Relaxed structures: Aea2 Si2CN4(100) on I41/a NbO2(101)

3 cells of Si2CN4(100) on 1 of NbO2(101), with [01-3] along [1-1-1]; the film is strained by +3.0% and −1.8% in the plane and +0.7% along its normal. The learned potential PET-MAD placed the film on the substrate, for up to three pairs of terminations. DFT then relaxed up to 6 Å on each side of the interface, with the rest of the substrate held and the rest of the film rigid, and the same atoms of each slab alone.

The interface (21 C, 84 N, 80 Nb, 160 O and 42 Si atoms), relaxed in r2SCAN+rVV10:
387
Lattice="10.1292 0 0 0.8843 10.0905 0 0 0 60.48" pbc="T T F"
O 0.945 3.192 7.2
O 6.449 8.143 7.187
O 0.707 0.341 7.886
O 8.221 3.201 7.899
O 6.202 5.37 7.9
O 3.575 8.197 7.89
Nb 9.631 1.875 8.143
Nb 5.019 6.898 8.153
Nb 7.592 9.232 8.171
Nb 2.046 4.196 8.278
O 8.15 0.494 8.367
O 3.502 5.513 8.43
O 5.434 2.696 8.684
O 0.814 7.722 8.694
Nb 2.175 8.957 8.934
Nb 6.799 3.905 8.97
O 5.3 0.012 9.122
O 2.734 2.771 9.321
O 0.689 5.025 9.313
O 8.258 7.812 9.279
Nb 4.08 1.415 9.611
Nb 9.589 6.466 9.669
O 10.158 2.322 9.968
O 5.5 7.425 9.983
O 2.607 0.036 10.068
O 8.084 5.115 10.105
Nb 8.606 1.06 10.488
Nb 4.17 5.978 10.523
O 7.345 2.478 10.634
O 5.445 4.578 10.659
O 2.685 7.568 10.69
Nb 6.912 8.744 10.659
O 0.847 9.588 10.686
Nb 1.379 3.599 10.869
O 4.713 1.985 11.351
O 2.693 4.846 11.527
O 10.166 7.028 11.456
O 8.248 9.829 11.557
Nb 3.315 0.556 11.918
Nb 8.628 5.79 11.954
O 7.304 7.232 12.035
Nb 1.504 8.328 11.978
O 1.918 2.036 12.115
O 9.994 4.245 12.121
O 5.497 9.2 12.1
Nb 6.033 3.199 12.28
O 9.201 1.437 12.523
O 4.568 6.529 12.522
O 7.375 4.428 12.885
O 2.743 9.465 12.913
Nb 0.404 2.698 13.241
O 6.58 1.626 13.395
O 4.508 3.902 13.384
O 1.836 6.772 13.432
O 10.12 8.787 13.425
Nb 5.82 7.66 13.523
Nb 7.889 0.067 13.58
Nb 3.074 5.314 13.605
O 3.705 1.07 14.002
O 9.217 6.12 13.987
O 1.722 3.896 14.243
O 7.258 8.969 14.15
Nb 5.049 2.305 14.596
O 0.944 1.349 14.801
O 9.223 3.36 14.806
O 6.584 6.261 14.75
O 4.504 8.53 14.765
Nb 10.45 7.254 14.924
Nb 7.875 4.716 14.977
Nb 3.074 9.978 14.955
O 8.46 0.784 15.37
O 3.8 5.794 15.49
O 1.748 8.569 15.506
O 6.332 3.488 15.625
Nb 2.473 4.385 16.04
Nb 7.802 9.646 16.019
Nb 5.226 7.109 16.072
O 5.57 0.912 16.189
O 3.719 2.924 16.195
O 1.044 5.833 16.23
O 9.092 8.101 16.245
Nb 9.743 1.967 16.4
O 2.941 0.376 16.752
O 8.418 5.394 16.845
O 0.958 3.202 16.994
O 6.459 8.243 17.009
Nb 6.903 4.206 17.416
Nb 2.474 9.048 17.391
Nb 9.857 6.703 17.473
O 0.154 0.371 17.612
O 8.212 2.647 17.601
O 5.557 5.575 17.571
O 3.711 7.591 17.563
Nb 4.259 1.575 17.755
O 2.804 4.898 18.083
O 8.302 9.935 18.111
O 5.606 2.808 18.369
O 0.975 7.845 18.397
Nb 8.764 1.077 18.725
O 4.812 0.005 18.879
O 2.74 2.281 18.868
O 10.197 5.152 18.916
O 8.351 7.167 18.909
Nb 4.051 6.039 19.007
Nb 1.305 3.694 19.089
Nb 7.005 8.537 19.064
O 7.448 4.499 19.471
O 2.821 9.54 19.486
O 5.49 7.348 19.634
O 10.082 2.276 19.727
Nb 3.281 0.685 20.08
O 4.816 4.641 20.234
O 2.735 6.909 20.25
O 7.454 1.74 20.29
O 10.188 9.819 20.285
Nb 8.682 5.633 20.408
Nb 1.305 8.357 20.439
Nb 6.106 3.096 20.461
O 7.576 9.254 20.855
O 2.031 4.173 20.974
O 10.108 6.948 20.99
O 4.563 1.868 21.11
Nb 0.705 2.764 21.525
Nb 6.033 8.026 21.503
Nb 3.457 5.489 21.556
O 1.951 1.303 21.679
O 9.404 4.213 21.715
O 7.324 6.481 21.73
O 4.685 9.382 21.674
Nb 7.974 0.347 21.884
O 2.057 8.846 22.237
O 6.649 3.773 22.33
O 9.318 1.582 22.478
O 4.691 6.623 22.493
Nb 5.134 2.585 22.9
Nb 0.705 7.428 22.875
Nb 8.088 5.082 22.957
O 1.942 5.97 23.048
O 6.443 1.026 23.085
O 3.788 3.955 23.055
O 9.399 8.841 23.096
Nb 3.375 10.045 23.239
O 1.035 3.277 23.567
O 6.533 8.314 23.595
O 3.837 1.187 23.853
O 9.335 6.224 23.881
Nb 7.88 9.547 24.209
O 0.971 0.661 24.352
O 8.428 3.531 24.401
O 6.582 5.546 24.393
O 3.927 8.475 24.364
Nb 2.282 4.419 24.491
Nb 5.236 6.916 24.548
Nb 9.666 2.074 24.573
O 5.68 2.879 24.955
O 1.052 7.92 24.97
O 3.721 5.728 25.119
O 8.314 0.655 25.212
Nb 2.396 9.155 25.564
O 3.047 3.021 25.719
O 0.966 5.289 25.734
O 5.685 0.119 25.775
O 8.42 8.198 25.769
Nb 4.337 1.476 25.945
Nb 6.913 4.013 25.892
Nb 9.666 6.737 25.924
O 5.808 7.634 26.339
O 0.262 2.553 26.458
O 8.34 5.328 26.474
O 2.794 0.247 26.594
Nb 9.065 1.144 27.009
Nb 1.689 3.868 27.041
Nb 4.264 6.405 26.988
O 7.636 2.592 27.199
O 5.555 4.86 27.214
O 2.917 7.762 27.158
O 1.066 9.773 27.163
Nb 7.09 8.817 27.368
O 10.417 7.226 27.721
O 4.881 2.153 27.814
O 2.922 5.002 27.977
O 8.434 10.052 27.962
Nb 3.365 0.965 28.384
Nb 6.319 3.462 28.442
Nb 9.066 5.807 28.359
O 2.02 2.334 28.539
O 10.303 4.35 28.532
O 7.631 7.22 28.58
O 5.559 9.496 28.569
Nb 1.606 8.424 28.723
O 9.36 1.663 29.05
O 4.811 6.709 29.079
O 2.96 9.694 29.282
O 7.597 4.585 29.394
Nb 6.15 7.939 29.736
O 4.848 3.972 29.827
O 2.185 6.858 29.829
O 6.591 1.916 29.913
Nb 0.543 2.757 29.931
O 10.235 9.15 29.863
Nb 7.857 0.447 30.1
Nb 3.508 5.34 30.058
O 3.691 1.39 30.461
O 9.465 6.293 30.498
O 1.987 4.088 30.609
O 7.557 9.006 30.73
Nb 0.74 7.622 31.066
O 1.052 1.443 31.193
O 9.434 3.526 31.194
Nb 5.07 2.495 31.325
Nb 8.06 5.099 31.286
O 6.651 6.504 31.326
O 4.81 8.535 31.292
Nb 3.488 9.861 31.307
O 8.548 0.997 31.907
O 4.129 5.961 31.901
O 6.619 3.808 31.984
O 5.552 0.741 32.078
O 1.987 8.651 32.138
Nb 2.628 4.625 32.43
O 9.391 8.262 32.625
Nb 7.97 9.812 32.588
O 1.286 6.116 32.787
Nb 10.05 2.13 32.927
O 3.918 3.317 32.972
Nb 5.54 6.985 33.029
O 3.156 0.53 33.084
O 8.648 5.558 33.097
O 1.22 3.395 33.201
O 6.747 8.318 33.376
Nb 9.894 6.803 33.742
O 0.521 0.668 33.795
Nb 4.708 1.615 33.844
Nb 6.87 3.253 33.862
O 4.079 7.774 33.919
Nb 2.764 9.275 33.912
O 8.7 2.825 34.063
O 6.662 1.23 34.161
O 6.247 5.473 34.318
O 1.098 8.257 34.645
N 5.787 3.314 35.649
N 9.378 6.964 35.679
N 3.134 10.047 35.786
Si 2.93 1.591 35.882
Si 6.096 5.011 35.928
Si 10.335 8.377 36.019
N 9.369 9.762 36.082
N 1.655 2.7 36.361
C 0.909 3.639 36.494
N 4.764 5.823 36.532
C 7.687 0.425 36.601
N 10.289 4.593 36.627
Si 9.121 5.804 36.931
C 4.435 6.915 36.945
N 7.484 5.157 37.006
N 6.913 1.192 37.115
Si 5.622 2.323 37.083
N 4.09 1.556 37.233
Si 2.842 9.139 37.192
N 1.331 8.269 37.287
N 4.08 7.965 37.403
N 9.407 6.684 38.435
N 2.07 0.08 38.55
N 5.775 3.381 38.458
Si 7.184 4.382 38.576
Si 3.566 0.926 38.75
Si 0.753 7.58 38.758
N 8.561 3.48 38.941
C 9.236 2.493 39.084
N 7.336 8.325 39.108
N 9.956 1.548 39.223
N 3.651 4.96 39.187
C 2.743 5.73 39.331
C 6.466 9.142 39.263
N 5.64 10.003 39.418
N 1.87 6.547 39.485
Si 4.514 3.585 39.645
Si 8.167 6.948 39.633
Si 0.782 0.236 39.674
N 3.436 2.249 39.84
N 7.082 5.6 39.803
N 10.756 8.938 39.829
N 1.586 0.558 41.165
N 5.257 3.921 41.165
N 8.928 7.285 41.165
Si 2.572 1.977 41.312
Si 6.243 5.34 41.312
Si 9.915 8.704 41.312
N 1.499 3.238 41.624
N 5.17 6.602 41.624
N 8.841 9.965 41.624
C 7.303 0.832 41.903
C 0.845 4.195 41.903
C 4.516 7.559 41.903
N 6.68 1.822 42.163
N 10.351 5.185 42.163
N 3.893 8.549 42.163
Si 5.285 2.748 42.429
Si 8.957 6.111 42.429
Si 2.499 9.475 42.429
N 3.778 1.89 42.555
N 7.45 5.253 42.555
N 0.992 8.617 42.555
N 1.949 0.209 43.923
N 5.62 3.573 43.923
N 9.291 6.936 43.923
Si 3.455 1.067 44.053
Si 7.126 4.431 44.053
Si 10.797 7.794 44.053
N 4.841 0.132 44.326
N 8.512 3.495 44.326
N 2.054 6.859 44.326
C 9.138 2.504 44.588
C 2.68 5.867 44.588
C 6.351 9.231 44.588
N 9.801 1.553 44.864
N 3.343 4.916 44.864
N 7.014 8.28 44.864
Si 0.742 0.289 45.167
Si 4.413 3.652 45.167
Si 8.085 7.016 45.167
N 3.417 2.242 45.315
N 7.088 5.605 45.315
N 10.759 8.969 45.315
N 1.586 0.558 46.648
N 5.257 3.921 46.648
N 8.928 7.285 46.648
Si 2.572 1.977 46.796
Si 6.243 5.34 46.796
Si 9.915 8.704 46.796
N 1.499 3.238 47.107
N 5.17 6.602 47.107
N 8.841 9.965 47.107
C 7.303 0.832 47.387
C 0.845 4.195 47.387
C 4.516 7.559 47.387
N 6.68 1.822 47.646
N 10.351 5.185 47.646
N 3.893 8.549 47.646
Si 5.285 2.748 47.913
Si 8.957 6.111 47.913
Si 2.499 9.475 47.913
N 3.778 1.89 48.038
N 7.45 5.253 48.038
N 0.992 8.617 48.038
N 1.907 0.258 49.383
N 5.578 3.622 49.383
N 9.249 6.985 49.383
Si 3.43 1.087 49.537
Si 7.101 4.45 49.537
Si 10.772 7.814 49.537
N 4.705 0.007 49.872
N 8.377 3.37 49.872
N 1.919 6.734 49.872
C 9.147 2.527 50.241
C 2.689 5.89 50.241
C 6.36 9.254 50.241
N 9.962 1.727 50.631
N 3.504 5.09 50.631
N 7.175 8.454 50.631
Si 0.773 0.321 50.697
Si 4.444 3.684 50.697
Si 8.115 7.048 50.697
N 3.412 2.286 50.776
N 7.084 5.649 50.776
N 10.755 9.013 50.776
N 1.82 0.376 52.114
N 5.491 3.739 52.114
N 9.162 7.103 52.114
Si 2.887 1.744 52.378
Si 6.558 5.107 52.378
Si 10.229 8.471 52.378
Si 5.538 2.244 52.93
Si 9.209 5.607 52.93
Si 2.751 8.97 52.93
N 1.884 2.992 53.007
N 5.555 6.356 53.007
N 9.226 9.719 53.007
C 7.686 0.617 53.064
N 7.096 1.69 53.137
C 1.228 3.98 53.064
N 0.638 5.053 53.137
C 4.899 7.344 53.064
N 4.309 8.417 53.137
N 4.215 1.424 53.325
N 7.886 4.787 53.325
N 1.428 8.151 53.325

The strained slab of Aea2 Si2CN4(100) alone (21 C, 84 N and 42 Si atoms), relaxed in r2SCAN+rVV10:
147
Lattice="10.1292 0 0 0.8843 10.0905 0 0 0 30.72" pbc="T T F"
N 1.149 1.056 6.629
N 4.82 4.42 6.629
N 8.492 7.783 6.629
N 8.089 0.531 6.808
N 1.631 3.894 6.808
N 5.303 7.258 6.809
C 7.093 1.238 6.887
N 6.161 1.978 6.94
C 0.636 4.601 6.888
N 9.833 5.342 6.94
C 4.307 7.964 6.888
N 3.374 8.704 6.94
Si 2.07 2.31 7.027
Si 5.741 5.674 7.027
Si 9.412 9.038 7.027
Si 5.01 3.076 7.589
Si 8.681 6.44 7.589
Si 2.223 9.803 7.589
N 3.549 2.134 7.86
N 7.221 5.497 7.86
N 10.892 8.861 7.86
N 1.923 0.195 9.185
N 5.594 3.559 9.185
N 9.266 6.922 9.186
N 4.748 0.034 9.335
Si 3.416 1.085 9.27
N 8.419 3.398 9.335
Si 7.087 4.449 9.27
N 1.961 6.761 9.334
Si 10.758 7.812 9.27
C 9.117 2.498 9.747
C 2.659 5.862 9.747
C 6.331 9.225 9.747
N 9.852 1.628 10.139
N 3.393 4.992 10.139
N 7.065 8.355 10.139
Si 0.747 0.296 10.443
Si 4.418 3.659 10.443
Si 8.089 7.022 10.443
N 3.454 2.216 10.589
N 7.125 5.579 10.589
N 10.796 8.943 10.59
N 1.608 0.54 11.919
N 5.279 3.903 11.919
N 8.95 7.267 11.919
Si 2.594 1.959 12.066
Si 6.265 5.322 12.066
Si 9.937 8.686 12.066
N 1.521 3.22 12.378
N 5.192 6.583 12.378
N 8.863 9.947 12.378
C 7.325 0.814 12.657
C 0.867 4.177 12.657
C 4.538 7.54 12.657
N 6.702 1.804 12.917
N 10.373 5.167 12.917
N 3.915 8.531 12.917
Si 5.308 2.73 13.183
Si 8.979 6.093 13.183
Si 2.521 9.457 13.183
N 3.801 1.871 13.309
N 7.472 5.235 13.309
N 1.014 8.598 13.309
N 1.971 0.191 14.677
N 5.642 3.555 14.677
N 9.313 6.918 14.677
Si 3.477 1.049 14.806
Si 7.148 4.413 14.806
Si 0.69 7.776 14.806
N 4.863 0.113 15.08
N 8.534 3.477 15.08
N 2.076 6.84 15.08
C 9.16 2.486 15.342
C 2.702 5.849 15.342
C 6.373 9.213 15.342
N 9.823 1.534 15.618
N 3.365 4.898 15.618
N 7.036 8.261 15.618
Si 0.764 0.271 15.92
Si 4.436 3.634 15.92
Si 8.107 6.998 15.92
N 3.439 2.223 16.069
N 7.11 5.587 16.069
N 10.781 8.95 16.069
N 1.608 0.54 17.402
N 5.279 3.903 17.402
N 8.95 7.267 17.402
Si 2.594 1.959 17.55
Si 6.265 5.322 17.55
Si 9.937 8.686 17.55
N 1.521 3.22 17.861
N 5.192 6.583 17.861
N 8.863 9.947 17.861
C 7.325 0.814 18.141
C 0.867 4.177 18.141
C 4.538 7.54 18.141
N 6.702 1.804 18.4
N 10.373 5.167 18.4
N 3.915 8.531 18.4
Si 5.308 2.73 18.667
Si 8.979 6.093 18.667
Si 2.521 9.457 18.667
N 3.801 1.871 18.792
N 7.472 5.235 18.792
N 1.014 8.598 18.792
N 1.929 0.24 20.137
N 5.6 3.603 20.137
N 9.271 6.967 20.137
Si 3.452 1.068 20.291
Si 7.123 4.432 20.291
Si 10.794 7.795 20.291
N 8.399 3.352 20.626
N 1.941 6.716 20.626
N 5.612 10.079 20.626
C 9.169 2.508 20.995
C 2.711 5.872 20.995
C 6.382 9.235 20.995
N 9.984 1.708 21.385
N 3.526 5.072 21.385
N 7.197 8.436 21.385
Si 0.795 0.303 21.451
N 3.434 2.267 21.53
Si 4.466 3.666 21.451
N 7.106 5.631 21.53
Si 8.137 7.03 21.451
N 10.777 8.994 21.53
N 1.842 0.358 22.868
N 5.513 3.721 22.868
N 9.184 7.085 22.868
Si 2.909 1.726 23.132
Si 6.58 5.089 23.132
Si 10.251 8.453 23.132
Si 5.56 2.225 23.684
Si 9.231 5.589 23.684
Si 2.773 8.952 23.684
C 7.708 0.599 23.818
N 1.906 2.974 23.761
C 1.25 3.962 23.818
N 5.577 6.338 23.761
C 4.921 7.326 23.818
N 9.249 9.701 23.761
N 7.118 1.671 23.891
N 0.66 5.035 23.891
N 4.331 8.398 23.891
N 4.237 1.405 24.079
N 7.908 4.769 24.079
N 1.45 8.133 24.079
